Relaxed structures from a DFT study of randomly placed interstitial O atoms in ZrSi2 (Cmcm); 2.9 per 100 lattice sites

They can include metastable forms, forms that only their symmetry keeps from distorting, and reference structures, such as a clean host or a free molecule. Many lattices were held, and may come from another functional. Learned potentials proposed many of the starting structures, and made any amorphous part.

A periodic cell (6 O, 136 Si and 68 Zr atoms), relaxed in PBEsol with the lattice free:
210
Lattice="0.0319 -14.7601 -0.0042 3.714 -0.0117 -14.6289 14.8505 -0.0297 3.6558" pbc="T T T"
Si 3.8 -3.758 -13.764
Zr 3.743 -13.184 -13.717
Zr 7.47 -13.209 -13.695
Si 5.588 -11.078 -13.73
Si 3.733 -8.215 -13.718
Zr 5.605 -5.886 -13.729
Si 5.605 -0.781 -13.728
Si 9.313 -14.08 -11.909
Si 5.584 -14 -11.899
Si 13.044 -13.997 -11.904
Si 3.726 -11.06 -11.89
Si 11.224 -11.051 -11.925
Si 7.38 -11.042 -11.926
Zr 5.581 -8.931 -11.902
Zr 9.318 -8.941 -11.924
Zr 13.039 -8.943 -11.902
Si 3.734 -6.63 -11.879
Si 7.458 -6.613 -11.888
Si 11.17 -6.621 -11.882
Si 5.619 -3.738 -11.889
Si 9.322 -3.721 -11.893
Si 13.001 -3.723 -11.882
Zr 3.806 -1.591 -11.899
Zr 7.433 -1.601 -11.898
Zr 11.147 -1.596 -11.903
Zr 14.842 -1.574 -11.866
Zr 3.745 -13.192 -10.064
Zr 7.352 -13.218 -10.065
Zr 11.276 -13.247 -10.076
Zr 14.86 -13.203 -10.063
O 9.333 -12.417 -10.069
Si 5.561 -11.068 -10.062
Si 13.011 -11.083 -10.066
Si 16.731 -11.101 -10.072
Si 9.114 -10.78 -10.069
Si 3.727 -8.23 -10.064
Si 7.45 -8.208 -10.071
Si 11.172 -8.248 -10.078
Si 14.88 -8.208 -10.071
Zr 16.737 -5.884 -10.095
Si 14.775 -3.753 -10.071
Si 7.452 -3.721 -10.079
Si 11.146 -3.735 -10.071
Si 5.585 -0.789 -10.067
Si 9.286 -0.821 -10.071
Si 12.994 -0.796 -10.073
Si 16.693 -0.716 -10.073
Zr 5.607 -5.875 -10.039
Zr 9.32 -5.86 -10.049
Zr 12.998 -5.88 -10.046
Si 3.811 -3.758 -10.016
Si 11.161 -6.723 -8.254
Si 5.689 -3.672 -8.271
Si 9.244 -3.673 -8.273
Si 13.073 -3.7 -8.252
Zr 3.706 -1.559 -8.27
Zr 11.162 -1.582 -8.263
Si 9.309 -14.062 -8.231
Si 5.57 -13.984 -8.227
Si 13.025 -13.986 -8.23
Si 16.728 -13.974 -8.234
Si 3.727 -11.076 -8.233
Si 7.376 -11.052 -8.204
Si 11.218 -11.058 -8.207
Si 14.876 -11.087 -8.233
Zr 5.584 -8.955 -8.232
Zr 9.302 -8.969 -8.21
Zr 13.043 -8.963 -8.234
Zr 16.727 -8.977 -8.237
Si 3.743 -6.667 -8.225
Si 7.469 -6.65 -8.244
Si 14.899 -6.645 -8.234
Si 16.992 -4.054 -8.223
O 16.67 -2.431 -8.219
Zr 7.429 -1.557 -8.242
Zr 14.757 -1.524 -8.226
O 3.764 -5.124 -6.659
Si 3.795 -3.452 -6.46
Zr 3.744 -13.206 -6.397
Zr 7.451 -13.225 -6.428
Zr 11.147 -13.222 -6.428
Zr 14.862 -13.214 -6.402
Si 1.875 -11.1 -6.4
Si 5.58 -11.095 -6.398
Si 9.293 -11.106 -6.399
Si 13.013 -11.101 -6.411
Si 16.718 -11.108 -6.406
Si 3.733 -8.231 -6.411
Si 7.451 -8.203 -6.396
Si 11.168 -8.219 -6.395
Si 14.888 -8.24 -6.405
Zr 1.746 -5.872 -6.412
Zr 5.736 -5.879 -6.396
Zr 9.231 -5.866 -6.399
Zr 13.093 -5.927 -6.403
O 11.188 -5.016 -6.391
Si 7.445 -3.68 -6.398
Si 14.763 -3.734 -6.356
Si 10.974 -3.38 -6.394
Si 5.561 -0.816 -6.401
Si 9.282 -0.823 -6.397
Si 12.965 -0.785 -6.389
Si 1.864 -0.707 -6.424
Si 16.701 -0.711 -6.382
Zr 16.716 -5.887 -6.347
Si 1.883 -13.962 -4.56
Si 5.596 -13.997 -4.583
Si 9.295 -13.971 -4.589
Si 13.001 -13.934 -4.584
Si 16.729 -13.915 -4.573
Si 3.735 -11.083 -4.569
Si 7.453 -11.103 -4.572
Si 11.15 -11.096 -4.576
Si 14.864 -11.098 -4.572
Zr 1.88 -8.985 -4.573
Zr 5.611 -8.988 -4.57
Zr 9.299 -8.989 -4.562
Zr 13.012 -8.998 -4.571
Zr 16.716 -9.006 -4.578
Si 3.774 -6.739 -4.559
Si 14.834 -6.691 -4.559
Si 2.279 -3.989 -4.594
Si 5.673 -3.688 -4.554
Si 16.64 -3.663 -4.608
Zr 7.427 -1.535 -4.56
Zr 14.85 -1.522 -4.583
Si 7.474 -6.66 -4.549
Si 11.156 -6.72 -4.545
Si 9.24 -3.657 -4.531
Si 13.054 -3.67 -4.527
Zr 3.742 -1.591 -4.522
Zr 11.121 -1.542 -4.543
O 1.673 -2.489 -4.257
Zr 11.137 -13.221 -2.75
Zr 12.985 -5.853 -2.751
Zr 9.316 -5.846 -2.751
Si 11.094 -3.697 -2.758
Si 14.795 -3.706 -2.776
Si 12.954 -0.748 -2.758
Zr 3.75 -13.202 -2.733
Zr 7.446 -13.234 -2.741
Zr 14.857 -13.229 -2.74
Si 1.887 -11.088 -2.739
Si 5.608 -11.1 -2.743
Si 9.293 -11.103 -2.741
Si 13.006 -11.112 -2.748
Si 3.772 -8.263 -2.732
Si 14.852 -8.278 -2.748
Si 7.462 -8.223 -2.733
Si 11.16 -8.246 -2.73
Zr 1.991 -5.934 -2.728
Zr 5.612 -5.866 -2.749
Si 3.801 -3.762 -2.668
Si 7.442 -3.7 -2.733
Si 5.577 -0.782 -2.734
Si 9.265 -0.775 -2.737
Si 1.834 -0.702 -2.691
Si 12.916 -3.643 -0.998
Si 5.593 -13.979 -0.899
Si 9.289 -13.972 -0.908
Si 1.891 -13.891 -0.896
Si 12.976 -13.925 -0.919
Si 3.75 -11.072 -0.912
Si 7.45 -11.088 -0.913
Si 11.151 -11.088 -0.923
Si 14.865 -11.102 -0.916
Zr 5.613 -8.959 -0.911
Zr 9.307 -8.959 -0.911
Zr 13.006 -8.997 -0.914
Zr 1.896 -8.948 -0.919
Si 14.842 -6.726 -0.941
Si 3.785 -6.639 -0.913
Si 7.459 -6.613 -0.924
Si 11.152 -6.629 -0.923
Si 1.95 -3.687 -0.885
Si 5.611 -3.708 -0.887
Si 9.284 -3.691 -0.914
Zr 3.727 -1.553 -0.918
Zr 7.427 -1.562 -0.916
Zr 11.111 -1.529 -0.918
Zr 14.723 -1.452 -0.939
O 15.032 -4.845 0.714
Zr 7.443 -13.221 0.931
Zr 11.148 -13.208 0.909
Zr 14.865 -13.208 0.921
Si 5.599 -11.09 0.91
Si 9.3 -11.079 0.914
Si 13.01 -11.103 0.918
Si 3.743 -8.196 0.909
Si 7.47 -8.173 0.906
Si 11.169 -8.17 0.908
Si 14.872 -8.228 0.905
Zr 5.609 -5.857 0.918
Zr 9.298 -5.847 0.904
Zr 12.985 -5.806 0.889
Si 3.725 -3.72 0.904
Si 7.434 -3.716 0.912
Si 11.083 -3.689 0.91
Si 14.358 -3.355 0.946
Si 5.574 -0.839 0.904
Si 9.274 -0.804 0.916
Si 12.947 -0.726 0.929
Si 13.01 -13.909 2.743
Si 11.164 -11.07 2.741
Si 14.87 -11.079 2.74
Zr 13.012 -8.96 2.737
Si 14.881 -6.698 2.744
Si 11.146 -6.603 2.729
Si 12.924 -3.687 2.826
Zr 14.842 -1.545 2.785

A periodic cell (6 O, 136 Si and 68 Zr atoms), relaxed in PBEsol with the lattice free:
210
Lattice="3.7167 -0.0035 -14.629 14.8432 -0.0115 3.6514 0.0108 -14.7742 3.6563" pbc="T T T"
Si 5.564 -0.762 -13.697
Zr 5.58 -8.958 -11.877
Si 3.735 -6.599 -11.893
Si 7.406 -6.624 -11.887
Si 5.559 -3.691 -11.882
Zr 3.711 -1.557 -11.873
Zr 7.4 -1.555 -11.875
Zr 11.121 -1.589 -11.853
Si 9.204 -3.668 -11.836
Zr 7.427 -13.217 -10.056
Si 5.581 -11.087 -10.054
Si 9.291 -11.084 -10.07
Si 3.739 -8.162 -10.053
Si 7.427 -8.215 -10.069
Si 11.142 -8.238 -10.06
Zr 9.281 -5.85 -10.063
Zr 13.003 -5.853 -10.085
Si 3.695 -3.695 -10.065
Si 14.829 -3.712 -10.054
Si 5.558 -0.777 -10.055
Si 9.269 -0.802 -10.056
Zr 3.729 -13.21 -10.049
Zr 5.574 -5.835 -10.035
Si 7.393 -3.706 -10.046
Si 11.122 -3.722 -10.049
Si 18.521 -3.701 -10.043
Si 13.01 -0.865 -10.039
Si 16.714 -0.796 -10.042
Si 11.167 -6.62 -8.252
Si 5.488 -3.651 -8.266
Si 9.343 -3.673 -8.266
Zr 7.424 -1.547 -8.253
Si 13.006 -14.162 -8.229
Si 5.576 -13.971 -8.223
Si 9.235 -14.009 -8.223
Si 3.741 -11.077 -8.222
Si 7.417 -11.079 -8.23
Si 11.023 -11.031 -8.234
Si 14.991 -11.025 -8.222
Zr 5.571 -8.962 -8.236
Zr 9.267 -8.941 -8.232
Zr 13.015 -8.937 -8.233
Zr 16.749 -8.921 -8.226
Si 7.427 -6.683 -8.244
Si 3.701 -6.613 -8.213
Si 14.868 -6.591 -8.24
Si 12.999 -3.708 -8.224
Si 16.701 -3.705 -8.222
Zr 11.145 -1.574 -8.225
Zr 14.867 -1.592 -8.22
Zr 3.698 -1.526 -8.24
Zr 14.968 -13.252 -6.42
Zr 3.73 -13.227 -6.401
Zr 7.424 -13.228 -6.395
Zr 11.06 -13.244 -6.42
O 13.029 -12.417 -6.377
Si 5.578 -11.106 -6.408
Si 9.266 -11.082 -6.412
Si 16.727 -11.079 -6.389
Si 12.826 -10.782 -6.389
Si 3.722 -8.231 -6.416
Si 7.422 -8.204 -6.403
Si 11.15 -8.181 -6.394
Si 14.876 -8.167 -6.399
Zr 9.395 -5.884 -6.4
Zr 16.712 -5.85 -6.4
Zr 5.484 -5.82 -6.379
Zr 13.001 -5.843 -6.4
O 7.472 -5.009 -6.413
Si 3.661 -3.658 -6.391
Si 11.107 -3.704 -6.399
Si 14.855 -3.715 -6.404
Si 7.168 -3.381 -6.39
Si 1.855 -0.758 -6.42
Si 5.581 -0.768 -6.409
Si 9.293 -0.795 -6.405
Si 13.004 -0.836 -6.401
Si 16.704 -0.797 -6.405
Si 1.81 -3.587 -4.69
Si 13.009 -14.091 -4.574
Si 5.579 -13.967 -4.574
Si 9.274 -13.999 -4.574
Si 16.743 -14 -4.57
Si 3.731 -11.103 -4.572
Si 7.425 -11.1 -4.563
Si 14.924 -11.057 -4.553
Zr 1.878 -9.003 -4.577
Zr 5.581 -9.009 -4.577
Zr 9.285 -8.972 -4.571
Zr 16.734 -8.948 -4.582
Si 3.725 -6.744 -4.594
Si 11.169 -6.611 -4.553
Si 14.864 -6.607 -4.56
Si 9.337 -3.652 -4.556
Si 12.997 -3.69 -4.587
Si 16.696 -3.69 -4.579
Si 5.534 -3.598 -4.56
Zr 14.85 -1.554 -4.588
Zr 3.706 -1.479 -4.601
Zr 7.445 -1.516 -4.562
Zr 11.157 -1.544 -4.584
Si 11.078 -11.062 -4.532
Zr 13.009 -8.95 -4.544
Si 7.45 -6.725 -4.546
Zr 11.159 -13.248 -2.776
Zr 14.854 -13.24 -2.782
Si 1.871 -11.117 -2.751
Si 12.998 -11.119 -2.75
Si 16.714 -11.109 -2.762
Si 14.878 -8.242 -2.759
O 3.811 -4.89 -2.759
Si 11.108 -3.68 -2.763
Si 14.802 -3.688 -2.774
Si 9.31 -0.819 -2.761
Si 12.987 -0.773 -2.769
Zr 3.725 -13.239 -2.748
Zr 7.443 -13.236 -2.738
Si 5.585 -11.123 -2.744
Si 9.289 -11.112 -2.737
Si 3.747 -8.257 -2.744
Si 7.443 -8.293 -2.739
Si 11.141 -8.214 -2.747
Zr 1.923 -5.876 -2.744
Zr 5.659 -5.893 -2.745
Zr 9.263 -5.829 -2.747
Zr 13.02 -5.838 -2.736
Zr 16.706 -5.832 -2.718
Si 7.361 -3.689 -2.745
Si 3.236 -3.333 -2.747
Si 5.556 -0.778 -2.748
Si 1.835 -0.732 -2.745
Si 9.325 -3.648 -0.963
Si 12.921 -3.65 -0.983
Zr 14.828 -1.508 -0.969
Si 5.584 -13.959 -0.912
Si 9.306 -13.986 -0.915
Si 13.001 -13.988 -0.943
Si 16.709 -13.973 -0.937
Si 1.863 -13.94 -0.925
Si 3.727 -11.103 -0.915
Si 7.443 -11.108 -0.903
Si 11.154 -11.109 -0.928
Si 14.862 -11.109 -0.94
Zr 1.877 -8.999 -0.915
Zr 5.58 -9.015 -0.907
Zr 9.308 -8.997 -0.921
Zr 13.005 -8.996 -0.932
Si 3.722 -6.747 -0.893
Si 7.453 -6.727 -0.94
Si 14.856 -6.724 -0.946
Si 11.157 -6.632 -0.942
Si 5.527 -3.61 -0.935
Zr 3.696 -1.497 -0.892
Zr 7.425 -1.539 -0.945
Zr 11.151 -1.539 -0.935
Si 1.812 -3.605 -0.798
Zr 3.713 -13.224 0.915
Zr 7.448 -13.241 0.941
Zr 11.148 -13.234 0.924
Zr 14.857 -13.238 0.891
Si 1.873 -11.094 0.918
Si 5.586 -11.111 0.925
Si 9.306 -11.115 0.904
Si 13.022 -11.107 0.892
Si 3.709 -8.232 0.931
Si 7.426 -8.212 0.91
Si 11.179 -8.188 0.898
Si 14.859 -8.225 0.899
Zr 9.398 -5.882 0.907
Zr 1.857 -5.833 0.888
Zr 5.481 -5.833 0.894
Zr 12.946 -5.842 0.897
O 7.473 -5.012 0.92
O 14.911 -4.949 0.89
Si 3.658 -3.671 0.905
Si 11.067 -3.679 0.901
Si 7.145 -3.388 0.901
Si 14.529 -3.341 0.902
Si 9.282 -0.859 0.902
Si 5.558 -0.792 0.925
Si 12.999 -0.769 0.908
Si 9.298 -14.073 2.737
Si 5.549 -13.98 2.743
Si 13.019 -13.977 2.729
Si 0.033 -11.069 2.745
Si 3.707 -11.08 2.74
Si 7.376 -11.056 2.714
Si 11.231 -11.063 2.697
Si 14.875 -11.1 2.73
Zr 5.554 -8.959 2.739
Zr 9.307 -8.958 2.703
Zr 13.026 -8.975 2.734
Si 11.172 -6.624 2.744
Si 1.859 -13.947 2.751
Si 7.423 -6.689 2.755
Si 14.857 -6.721 2.752
Si 9.33 -3.665 2.778
Si 12.924 -3.666 2.792
Zr 11.155 -1.566 2.753
Zr 14.832 -1.529 2.781
O 9.262 -12.406 4.541
Zr 7.329 -13.253 4.591
Zr 11.234 -13.233 4.592
Zr 14.863 -13.221 4.562
Si 13.034 -11.075 4.575
Si 9.519 -10.777 4.55
Si 11.174 -8.186 4.565
Si 14.873 -8.23 4.577
Zr 13.021 -5.843 4.559
Si 13.053 -14.001 6.401

A periodic cell (6 O, 136 Si and 68 Zr atoms), relaxed in PBEsol with the lattice free:
210
Lattice="3.7209 0.0013 -14.6219 -14.8653 0.0014 -3.6509 -3.7176 14.7668 -0.0005" pbc="T T T"
Zr -11.125 1.529 -17.357
Si -11.075 6.691 -17.355
Zr -12.895 8.93 -17.366
Si -11.206 11.076 -17.419
Si -13.018 13.995 -17.376
Si -9.217 3.652 -17.347
O -9.32 12.379 -15.552
Si -9.272 0.817 -15.539
Si -5.567 0.8 -15.543
Si -1.875 0.774 -15.539
Si -11.163 3.67 -15.534
Si -7.434 3.675 -15.538
Si -3.756 3.677 -15.549
Zr -12.864 5.844 -15.54
Zr -9.282 5.812 -15.536
Zr -5.561 5.815 -15.543
Zr -1.878 5.796 -15.523
Si -11.083 8.233 -15.529
Si -7.409 8.174 -15.54
Si -3.718 8.159 -15.544
Si -8.988 10.76 -15.53
Si -12.886 11.108 -15.511
Si -5.534 11.079 -15.543
Zr -14.861 13.24 -15.485
Zr -7.346 13.216 -15.538
Zr -3.73 13.241 -15.542
Zr -11.221 13.285 -15.541
Zr -11.116 1.541 -13.717
Zr -3.734 1.543 -13.71
Zr -0.029 1.528 -13.726
Zr -7.418 1.553 -13.707
Si -13.031 3.608 -13.734
Si -9.222 3.649 -13.735
Si -1.956 3.643 -13.744
Si 1.829 3.608 -13.685
Si -5.583 3.676 -13.708
Si -7.392 6.6 -13.721
Si -3.748 6.61 -13.713
Si -11.101 6.686 -13.716
Si -0.032 6.657 -13.716
Zr -12.998 8.946 -13.721
Zr -9.249 8.95 -13.667
Zr -5.55 8.947 -13.709
Zr -1.945 8.977 -13.712
O 0.051 9.79 -13.739
Si -14.789 11.045 -13.735
Si -11.173 11.045 -13.67
Si -7.352 11.049 -13.655
Si -3.743 11.106 -13.699
Si -0.261 11.415 -13.714
Si -12.983 13.996 -13.694
Si -5.568 13.971 -13.698
Si -1.86 13.989 -13.696
Si -9.29 14.061 -13.689
Si -9.259 0.788 -11.865
Si -5.578 0.816 -11.863
Si -1.892 0.781 -11.875
Si 1.849 0.836 -11.884
Si -11.393 3.39 -11.879
Si -0.282 3.374 -11.868
Si -7.465 3.676 -11.88
Si -3.774 3.665 -11.879
O -11.111 5.025 -11.854
Zr -13.105 5.821 -11.891
Zr -5.581 5.813 -11.873
Zr -1.97 5.804 -11.873
Zr -9.166 5.873 -11.872
Si -3.746 8.148 -11.872
Si 0.004 8.114 -11.866
Si -11.137 8.196 -11.868
Si -7.388 8.167 -11.872
Si -12.95 11.062 -11.886
Si -9.255 11.086 -11.861
Si -5.557 11.077 -11.853
Zr -14.765 13.211 -11.861
Zr -11.122 13.21 -11.885
Zr -7.451 13.215 -11.895
O 0.044 5.002 -11.83
Si -1.931 11.134 -11.844
Zr -3.733 13.24 -11.845
Zr -1.866 8.965 -10.087
Si -9.288 13.981 -10.053
Si -5.63 13.978 -10.051
Si -1.866 14.058 -10.053
Zr -7.416 1.543 -10.032
Zr -3.75 1.541 -10.032
Zr -0.042 1.537 -10.025
Zr -11.125 1.56 -10.016
Si -1.966 3.647 -10.001
Si -13.091 3.652 -9.999
Si -9.225 3.655 -10.017
Si -5.589 3.681 -10.037
Si -14.886 6.618 -10.032
Si -7.392 6.607 -10.035
Si -3.744 6.594 -10.037
Si -0.03 6.634 -10.037
Si -11.134 6.678 -10.031
Zr -12.985 8.941 -10.04
Zr -9.263 8.948 -10.04
Zr -5.58 8.938 -10.039
Si -14.788 11.044 -9.999
Si -11.127 11.066 -10.043
Si -7.439 11.07 -10.049
Si -3.782 11.055 -10.049
Si -16.723 14.048 -10.032
Si -12.966 13.98 -10.042
Si -13.001 0.837 -8.22
Si -9.266 0.786 -8.217
Si -5.579 0.77 -8.21
Si -1.91 0.788 -8.211
Si 1.862 0.808 -8.208
Si -11.151 3.7 -8.215
Si -7.442 3.694 -8.224
Si -3.765 3.687 -8.205
Si -0.059 3.677 -8.209
Zr -13.001 5.833 -8.226
Zr -9.284 5.836 -8.249
Zr -5.573 5.833 -8.204
Zr -1.874 5.822 -8.221
Si -14.852 8.223 -8.218
Si -11.124 8.228 -8.215
Si -7.426 8.18 -8.214
Si -3.716 8.175 -8.216
Si -0.011 8.18 -8.217
Si -1.618 10.784 -8.219
Si -12.971 11.088 -8.22
Si -9.279 11.08 -8.222
Si -5.56 11.074 -8.21
O -1.901 12.418 -8.195
Zr -14.86 13.221 -8.242
Zr -11.13 13.215 -8.22
Zr -7.441 13.208 -8.216
Zr -3.846 13.26 -8.216
Zr -11.122 1.543 -6.404
Zr -7.424 1.553 -6.398
Zr -3.74 1.555 -6.388
Zr -0.041 1.551 -6.383
Si -12.942 3.654 -6.432
Si -9.28 3.686 -6.407
Si -5.593 3.686 -6.393
Si -1.879 3.68 -6.386
Si -11.109 6.617 -6.423
Si -7.437 6.595 -6.399
Si -3.72 6.594 -6.385
Si -14.857 6.665 -6.414
Zr -9.271 8.944 -6.393
Zr -5.587 8.916 -6.382
Zr -1.869 8.935 -6.359
Zr -12.976 8.965 -6.41
Si -3.778 11.039 -6.364
Si -14.861 11.084 -6.398
Si -11.139 11.075 -6.393
Si -7.433 11.066 -6.393
Si -16.704 13.988 -6.418
Si -12.991 13.981 -6.398
Si -9.293 13.97 -6.389
Si -5.618 13.989 -6.381
Si -12.99 0.804 -4.585
Si -9.274 0.824 -4.59
Si -5.589 0.787 -4.574
Si -1.886 0.798 -4.565
Si -15.122 3.383 -4.57
Si -11.168 3.686 -4.57
Si -7.436 3.696 -4.566
Si -3.749 3.692 -4.578
Si -0.036 3.696 -4.557
O -14.82 5.014 -4.599
Zr -9.284 5.823 -4.577
Zr -5.59 5.828 -4.573
Zr -12.876 5.867 -4.582
Si -14.83 8.188 -4.594
Si -11.106 8.172 -4.579
Si -7.423 8.157 -4.564
Si -16.656 11.133 -4.608
Si -12.977 11.104 -4.586
Si -9.258 11.079 -4.59
Si -5.563 11.081 -4.572
Si -1.849 11.095 -4.559
Zr -14.836 13.243 -4.572
Zr -11.146 13.217 -4.559
Zr -7.441 13.214 -4.567
Zr -3.715 13.226 -4.594
Zr -1.861 5.829 -4.544
Si -3.728 8.164 -4.547
Zr -3.75 1.534 -2.754
Zr -0.004 1.533 -2.772
Zr -11.132 1.552 -2.754
Zr -7.43 1.559 -2.753
Si -1.954 3.641 -2.774
Si -9.287 3.677 -2.755
Zr -9.259 8.931 -2.75
Zr -12.978 8.965 -2.786
Si -11.053 11.049 -2.792
Si -7.438 11.078 -2.755
Si -3.724 11.079 -2.755
Si -9.283 13.983 -2.751
Si -5.587 13.964 -2.755
Si -12.996 14.065 -2.77
Si -5.6 3.675 -2.742
Si -11.111 6.604 -2.736
Si -7.431 6.579 -2.741
Si -3.748 6.561 -2.747
Zr -5.57 8.95 -2.73
Zr -1.868 8.957 -2.727
Si -5.642 11.126 -0.963
Zr -3.714 13.238 -0.955
Si -1.866 0.778 -0.926
Si -3.784 3.664 -0.923
Zr -1.955 5.787 -0.898
Si -3.735 8.106 -0.944
